Relaxed surfaces of Co5B16 (Pmma)

Miller indices refer to the conventional cell with roughly a = 19.1 Å, b = 2.9 Å, c = 5.5 Å. A slab's termination, or an adsorbate's site, needn't be the most stable one. Unless it was free, the lattice is the bulk crystal's, which may come from another functional.

A (100) slab with OH added as an adsorbate (64 B, 20 Co, 1 H and 1 O atoms), relaxed in RPBE with the first 68 atoms held:
86
Lattice="-5.8893 0 0 -2.9447 -5.488 0 0 0 32.2795" pbc="T T F"
B -5.889 -4.095 5.842
B -2.945 -4.095 5.842
B -7.362 -3.451 5.802
B -4.417 -3.451 5.802
B -4.417 -1.927 6.615
B -1.472 -1.927 6.615
Co -7.362 -5.274 6.989
Co -4.417 -5.274 6.989
B -5.889 -1.21 7.366
B -2.945 -1.21 7.366
Co -5.889 -3.211 7.781
Co -2.945 -3.211 7.781
B -5.889 -5.441 8.509
B -2.945 -5.441 8.509
B -7.362 -4.515 9.08
B -4.417 -4.515 9.08
B -7.362 -2.783 9.191
B -4.417 -2.783 9.191
B -5.889 -1.681 9.24
B -2.945 -1.681 9.24
B -4.417 -1.608 10.377
B -1.472 -1.608 10.377
Co -2.945 0 10.551
Co 0 0 10.551
B -7.362 -3.88 10.726
B -4.417 -3.88 10.726
B -5.889 -3.807 11.863
B -2.945 -3.807 11.863
B -4.417 -2.705 11.912
B -1.472 -2.705 11.912
B -4.417 -0.973 12.022
B -1.472 -0.973 12.022
B -5.889 -0.087 12.56
B -2.945 -0.087 12.56
Co -5.889 -2.346 13.496
Co -2.945 -2.346 13.496
B -5.889 -4.322 13.648
B -2.945 -4.322 13.648
Co -4.417 -0.257 14.066
Co -1.472 -0.257 14.066
B -7.362 -3.663 14.437
B -4.417 -3.663 14.437
B -4.417 -2.14 15.343
B -1.472 -2.14 15.343
B -5.889 -1.184 15.343
B -2.945 -1.184 15.343
B -7.362 -3.663 16.249
B -4.417 -3.663 16.249
Co -4.417 -0.257 16.619
Co -1.472 -0.257 16.619
B -5.889 -4.322 17.038
B -2.945 -4.322 17.038
Co -5.889 -2.346 17.19
Co -2.945 -2.346 17.19
B -5.889 -0.087 18.125
B -2.945 -0.087 18.125
B -4.417 -0.973 18.663
B -1.472 -0.973 18.663
B -5.889 -3.807 18.823
B -2.945 -3.807 18.823
B -4.417 -2.705 18.774
B -1.472 -2.705 18.774
B -7.362 -3.88 19.96
B -4.417 -3.88 19.96
Co -2.945 0 20.134
Co 0 0 20.134
B -4.417 -1.608 20.309
B -1.472 -1.608 20.309
B -5.872 -1.68 21.433
B -2.962 -1.679 21.433
B -7.362 -2.779 21.49
B -4.417 -2.783 21.473
B -7.361 -4.506 21.59
B -4.414 -4.508 21.606
B -5.899 -5.406 22.187
B -2.932 -5.409 22.189
Co -5.871 -3.193 22.927
Co -2.968 -3.186 22.933
B -5.842 -1.227 23.328
B -2.988 -1.222 23.325
Co -4.415 -5.368 23.549
Co -7.361 -5.277 23.567
B -1.472 -2.003 23.647
B -4.417 -1.885 24.197
O -4.469 -2.163 25.571
H -3.62 -2.481 25.914

A (100) slab with OH added as an adsorbate (64 B, 20 Co, 1 H and 1 O atoms), relaxed in RPBE with the first 68 atoms held:
86
Lattice="-5.8893 0 0 -2.9447 -5.488 0 0 0 32.2795" pbc="T T F"
B -4.417 -2.013 6.061
B -1.472 -2.013 6.061
Co -7.362 -5.344 6.198
Co -4.417 -5.344 6.198
B -5.889 -1.201 6.431
B -2.945 -1.201 6.431
Co -5.889 -3.178 6.819
Co -2.945 -3.178 6.819
B -5.889 -5.411 7.598
B -2.945 -5.411 7.598
B -7.362 -4.515 8.184
B -4.417 -4.515 8.184
B -7.362 -2.785 8.301
B -4.417 -2.785 8.301
B -5.889 -1.682 8.353
B -2.945 -1.682 8.353
B -4.417 -1.608 9.471
B -1.472 -1.608 9.471
Co -2.945 0 9.645
Co 0 0 9.645
B -7.362 -3.88 9.82
B -4.417 -3.88 9.82
B -5.889 -3.807 10.957
B -2.945 -3.807 10.957
B -4.417 -2.705 11.006
B -1.472 -2.705 11.006
B -4.417 -0.973 11.116
B -1.472 -0.973 11.116
B -5.889 -0.087 11.654
B -2.945 -0.087 11.654
Co -5.889 -2.346 12.59
Co -2.945 -2.346 12.59
B -5.889 -4.322 12.742
B -2.945 -4.322 12.742
Co -4.417 -0.257 13.16
Co -1.472 -0.257 13.16
B -7.362 -3.663 13.531
B -4.417 -3.663 13.531
B -4.417 -2.14 14.437
B -1.472 -2.14 14.437
B -5.889 -1.184 14.437
B -2.945 -1.184 14.437
B -7.362 -3.663 15.343
B -4.417 -3.663 15.343
Co -4.417 -0.257 15.713
Co -1.472 -0.257 15.713
B -5.889 -4.322 16.132
B -2.945 -4.322 16.132
Co -5.889 -2.346 16.284
Co -2.945 -2.346 16.284
B -5.889 -0.087 17.22
B -2.945 -0.087 17.22
B -4.417 -0.973 17.757
B -1.472 -0.973 17.757
B -5.889 -3.807 17.917
B -2.945 -3.807 17.917
B -4.417 -2.705 17.868
B -1.472 -2.705 17.868
B -7.362 -3.88 19.054
B -4.417 -3.88 19.054
Co -2.945 0 19.228
Co 0 0 19.228
B -4.417 -1.608 19.403
B -1.472 -1.608 19.403
B -5.889 -1.681 20.54
B -2.945 -1.681 20.54
B -7.362 -2.783 20.589
B -4.417 -2.783 20.589
B -7.358 -4.518 20.691
B -4.417 -4.513 20.696
B -2.935 -5.431 21.242
B -5.896 -5.423 21.257
Co -5.909 -3.2 22.037
Co -2.916 -3.165 22.075
B -5.903 -1.2 22.382
B -2.938 -1.169 22.431
Co -4.391 -5.203 22.739
Co -7.393 -5.281 22.778
B -4.43 -1.906 23.165
B -1.467 -1.791 23.173
B -5.874 -4.326 23.868
B -2.991 -4.221 23.922
B -4.463 -3.458 23.918
B -7.361 -3.73 24.247
O -1.383 -2.222 24.639
H -6.337 -2.067 24.922

A (100) slab (64 B and 20 Co atoms), relaxed in RPBE with the first 68 atoms held:
84
Lattice="-5.8893 0 0 -2.9447 -5.488 0 0 0 32.2795" pbc="T T F"
B -5.889 -4.095 5.842
B -2.945 -4.095 5.842
B -7.362 -3.451 5.802
B -4.417 -3.451 5.802
B -4.417 -1.927 6.615
B -1.472 -1.927 6.615
Co -7.362 -5.274 6.989
Co -4.417 -5.274 6.989
B -5.889 -1.21 7.366
B -2.945 -1.21 7.366
Co -5.889 -3.211 7.781
Co -2.945 -3.211 7.781
B -5.889 -5.441 8.509
B -2.945 -5.441 8.509
B -7.362 -4.515 9.08
B -4.417 -4.515 9.08
B -7.362 -2.783 9.191
B -4.417 -2.783 9.191
B -5.889 -1.681 9.24
B -2.945 -1.681 9.24
B -4.417 -1.608 10.377
B -1.472 -1.608 10.377
Co -2.945 0 10.551
Co 0 0 10.551
B -7.362 -3.88 10.726
B -4.417 -3.88 10.726
B -5.889 -3.807 11.863
B -2.945 -3.807 11.863
B -4.417 -2.705 11.912
B -1.472 -2.705 11.912
B -4.417 -0.973 12.022
B -1.472 -0.973 12.022
B -5.889 -0.087 12.56
B -2.945 -0.087 12.56
Co -5.889 -2.346 13.496
Co -2.945 -2.346 13.496
B -5.889 -4.322 13.648
B -2.945 -4.322 13.648
Co -4.417 -0.257 14.066
Co -1.472 -0.257 14.066
B -7.362 -3.663 14.437
B -4.417 -3.663 14.437
B -4.417 -2.14 15.343
B -1.472 -2.14 15.343
B -5.889 -1.184 15.343
B -2.945 -1.184 15.343
B -7.362 -3.663 16.249
B -4.417 -3.663 16.249
Co -4.417 -0.257 16.619
Co -1.472 -0.257 16.619
B -5.889 -4.322 17.038
B -2.945 -4.322 17.038
Co -5.889 -2.346 17.19
Co -2.945 -2.346 17.19
B -5.889 -0.087 18.125
B -2.945 -0.087 18.125
B -4.417 -0.973 18.663
B -1.472 -0.973 18.663
B -5.889 -3.807 18.823
B -2.945 -3.807 18.823
B -4.417 -2.705 18.774
B -1.472 -2.705 18.774
B -7.362 -3.88 19.96
B -4.417 -3.88 19.96
Co -2.945 0 20.134
Co 0 0 20.134
B -4.417 -1.608 20.309
B -1.472 -1.608 20.309
B -5.889 -1.683 21.426
B -2.945 -1.683 21.426
B -7.362 -2.788 21.479
B -4.417 -2.788 21.477
B -7.361 -4.518 21.595
B -4.417 -4.518 21.595
B -5.889 -5.415 22.182
B -2.944 -5.415 22.182
Co -5.887 -3.186 22.961
Co -2.947 -3.186 22.961
B -5.889 -1.208 23.342
B -2.945 -1.208 23.343
Co -7.361 -5.349 23.585
Co -4.417 -5.349 23.584
B -4.417 -2.021 23.724
B -1.472 -2.024 23.718

A (100) slab with C added as an adsorbate (64 B, 1 C and 20 Co atoms), relaxed in RPBE with the first 68 atoms held:
85
Lattice="-5.8893 0 0 -2.9447 -5.488 0 0 0 32.2795" pbc="T T F"
B -4.417 -2.013 6.061
B -1.472 -2.013 6.061
Co -7.362 -5.344 6.198
Co -4.417 -5.344 6.198
B -5.889 -1.201 6.431
B -2.945 -1.201 6.431
Co -5.889 -3.178 6.819
Co -2.945 -3.178 6.819
B -5.889 -5.411 7.598
B -2.945 -5.411 7.598
B -7.362 -4.515 8.184
B -4.417 -4.515 8.184
B -7.362 -2.785 8.301
B -4.417 -2.785 8.301
B -5.889 -1.682 8.353
B -2.945 -1.682 8.353
B -4.417 -1.608 9.471
B -1.472 -1.608 9.471
Co -2.945 0 9.645
Co 0 0 9.645
B -7.362 -3.88 9.82
B -4.417 -3.88 9.82
B -5.889 -3.807 10.957
B -2.945 -3.807 10.957
B -4.417 -2.705 11.006
B -1.472 -2.705 11.006
B -4.417 -0.973 11.116
B -1.472 -0.973 11.116
B -5.889 -0.087 11.654
B -2.945 -0.087 11.654
Co -5.889 -2.346 12.59
Co -2.945 -2.346 12.59
B -5.889 -4.322 12.742
B -2.945 -4.322 12.742
Co -4.417 -0.257 13.16
Co -1.472 -0.257 13.16
B -7.362 -3.663 13.531
B -4.417 -3.663 13.531
B -4.417 -2.14 14.437
B -1.472 -2.14 14.437
B -5.889 -1.184 14.437
B -2.945 -1.184 14.437
B -7.362 -3.663 15.343
B -4.417 -3.663 15.343
Co -4.417 -0.257 15.713
Co -1.472 -0.257 15.713
B -5.889 -4.322 16.132
B -2.945 -4.322 16.132
Co -5.889 -2.346 16.284
Co -2.945 -2.346 16.284
B -5.889 -0.087 17.22
B -2.945 -0.087 17.22
B -4.417 -0.973 17.757
B -1.472 -0.973 17.757
B -5.889 -3.807 17.917
B -2.945 -3.807 17.917
B -4.417 -2.705 17.868
B -1.472 -2.705 17.868
B -7.362 -3.88 19.054
B -4.417 -3.88 19.054
Co -2.945 0 19.228
Co 0 0 19.228
B -4.417 -1.608 19.403
B -1.472 -1.608 19.403
B -5.889 -1.681 20.54
B -2.945 -1.681 20.54
B -7.362 -2.783 20.589
B -4.417 -2.783 20.589
B -7.362 -4.53 20.679
B -4.417 -4.509 20.71
B -5.892 -5.415 21.251
B -2.942 -5.415 21.251
Co -5.872 -3.18 22.101
Co -2.962 -3.181 22.101
B -5.858 -1.191 22.349
B -2.976 -1.191 22.349
Co -7.361 -5.323 22.765
Co -4.417 -5.298 22.781
B -1.472 -1.818 23.03
B -4.417 -1.978 23.15
B -7.362 -3.275 23.66
B -4.416 -3.531 24.005
B -5.947 -4.248 24.21
B -2.886 -4.248 24.21
C -7.361 -4.451 24.687

A (100) slab with C added as an adsorbate (64 B, 1 C and 20 Co atoms), relaxed in RPBE with the first 68 atoms held:
85
Lattice="-5.8893 0 0 -2.9447 -5.488 0 0 0 32.2795" pbc="T T F"
B -5.889 -4.095 5.842
B -2.945 -4.095 5.842
B -7.362 -3.451 5.802
B -4.417 -3.451 5.802
B -4.417 -1.927 6.615
B -1.472 -1.927 6.615
Co -7.362 -5.274 6.989
Co -4.417 -5.274 6.989
B -5.889 -1.21 7.366
B -2.945 -1.21 7.366
Co -5.889 -3.211 7.781
Co -2.945 -3.211 7.781
B -5.889 -5.441 8.509
B -2.945 -5.441 8.509
B -7.362 -4.515 9.08
B -4.417 -4.515 9.08
B -7.362 -2.783 9.191
B -4.417 -2.783 9.191
B -5.889 -1.681 9.24
B -2.945 -1.681 9.24
B -4.417 -1.608 10.377
B -1.472 -1.608 10.377
Co -2.945 0 10.551
Co 0 0 10.551
B -7.362 -3.88 10.726
B -4.417 -3.88 10.726
B -5.889 -3.807 11.863
B -2.945 -3.807 11.863
B -4.417 -2.705 11.912
B -1.472 -2.705 11.912
B -4.417 -0.973 12.022
B -1.472 -0.973 12.022
B -5.889 -0.087 12.56
B -2.945 -0.087 12.56
Co -5.889 -2.346 13.496
Co -2.945 -2.346 13.496
B -5.889 -4.322 13.648
B -2.945 -4.322 13.648
Co -4.417 -0.257 14.066
Co -1.472 -0.257 14.066
B -7.362 -3.663 14.437
B -4.417 -3.663 14.437
B -4.417 -2.14 15.343
B -1.472 -2.14 15.343
B -5.889 -1.184 15.343
B -2.945 -1.184 15.343
B -7.362 -3.663 16.249
B -4.417 -3.663 16.249
Co -4.417 -0.257 16.619
Co -1.472 -0.257 16.619
B -5.889 -4.322 17.038
B -2.945 -4.322 17.038
Co -5.889 -2.346 17.19
Co -2.945 -2.346 17.19
B -5.889 -0.087 18.125
B -2.945 -0.087 18.125
B -4.417 -0.973 18.663
B -1.472 -0.973 18.663
B -5.889 -3.807 18.823
B -2.945 -3.807 18.823
B -4.417 -2.705 18.774
B -1.472 -2.705 18.774
B -7.362 -3.88 19.96
B -4.417 -3.88 19.96
Co -2.945 0 20.134
Co 0 0 20.134
B -4.417 -1.608 20.309
B -1.472 -1.608 20.309
B -5.883 -1.685 21.444
B -2.951 -1.685 21.444
B -7.362 -2.78 21.468
B -4.417 -2.793 21.464
B -7.362 -4.494 21.63
B -4.417 -4.528 21.58
B -5.901 -5.409 22.183
B -2.933 -5.409 22.183
Co -5.913 -3.203 22.981
Co -2.921 -3.203 22.981
B -5.883 -1.189 23.329
B -2.951 -1.189 23.329
Co -4.417 -5.224 23.646
Co -7.362 -5.396 23.66
B -1.472 -1.954 23.706
B -4.417 -1.966 24.089
C -4.417 -3.446 24.316

A (100) slab with O added as an adsorbate (64 B, 20 Co and 1 O atoms), relaxed in r2SCAN with the first 68 atoms held:
85
Lattice="-5.8402 0 0 -2.9201 -5.4258 0 0 0 32.0675" pbc="T T F"
B -7.3 -3.424 6.053
B -4.38 -3.424 6.053
Co -4.38 -0.153 6.2
Co -1.46 -0.153 6.2
B -5.84 -4.244 6.409
B -2.92 -4.244 6.409
Co -5.84 -2.287 6.807
Co -2.92 -2.287 6.807
B -5.84 -0.08 7.569
B -2.92 -0.08 7.569
B -4.38 -0.962 8.152
B -1.46 -0.962 8.152
B -5.84 -3.768 8.315
B -2.92 -3.768 8.315
B -4.38 -2.675 8.263
B -1.46 -2.675 8.263
B -7.3 -3.838 9.427
B -4.38 -3.838 9.427
Co -2.92 0 9.598
Co 0 0 9.598
B -4.38 -1.588 9.769
B -1.46 -1.588 9.769
B -7.3 -2.749 10.949
B -4.38 -2.749 10.949
B -5.84 -1.657 10.897
B -2.92 -1.657 10.897
B -7.3 -4.461 11.057
B -4.38 -4.461 11.057
B -5.84 -5.334 11.587
B -2.92 -5.334 11.587
Co -5.84 -3.101 12.514
Co -2.92 -3.101 12.514
B -5.84 -1.145 12.665
B -2.92 -1.145 12.665
Co -7.3 -5.161 13.073
Co -4.38 -5.161 13.073
B -4.38 -1.801 13.436
B -1.46 -1.801 13.436
B -5.84 -4.263 14.335
B -2.92 -4.263 14.335
B -7.3 -3.307 14.335
B -4.38 -3.307 14.335
B -4.38 -1.801 15.233
B -1.46 -1.801 15.233
Co -7.3 -5.161 15.596
Co -4.38 -5.161 15.596
B -5.84 -1.145 16.005
B -2.92 -1.145 16.005
Co -5.84 -3.101 16.156
Co -2.92 -3.101 16.156
B -5.84 -5.334 17.082
B -2.92 -5.334 17.082
B -7.3 -4.461 17.612
B -4.38 -4.461 17.612
B -7.3 -2.749 17.72
B -4.38 -2.749 17.72
B -5.84 -1.657 17.772
B -2.92 -1.657 17.772
B -4.38 -1.588 18.9
B -1.46 -1.588 18.9
Co -2.92 0 19.071
Co 0 0 19.071
B -7.3 -3.838 19.242
B -4.38 -3.838 19.242
B -5.84 -3.768 20.37
B -2.92 -3.768 20.37
B -4.38 -2.676 20.422
B -1.46 -2.676 20.422
B -4.38 -0.967 20.521
B -1.46 -0.977 20.536
B -5.85 -0.067 21.081
B -2.91 -0.067 21.081
Co -5.825 -2.257 21.819
Co -2.936 -2.257 21.819
B -5.847 -4.249 22.226
B -2.913 -4.249 22.226
Co -4.38 -0.267 22.543
Co -1.46 -0.25 22.613
B -4.38 -3.549 22.97
B -7.3 -3.774 23.185
B -4.38 -2.004 23.661
B -5.808 -1.177 23.652
B -2.952 -1.177 23.652
B -1.46 -1.8 24.058
O -7.3 -3.184 24.409
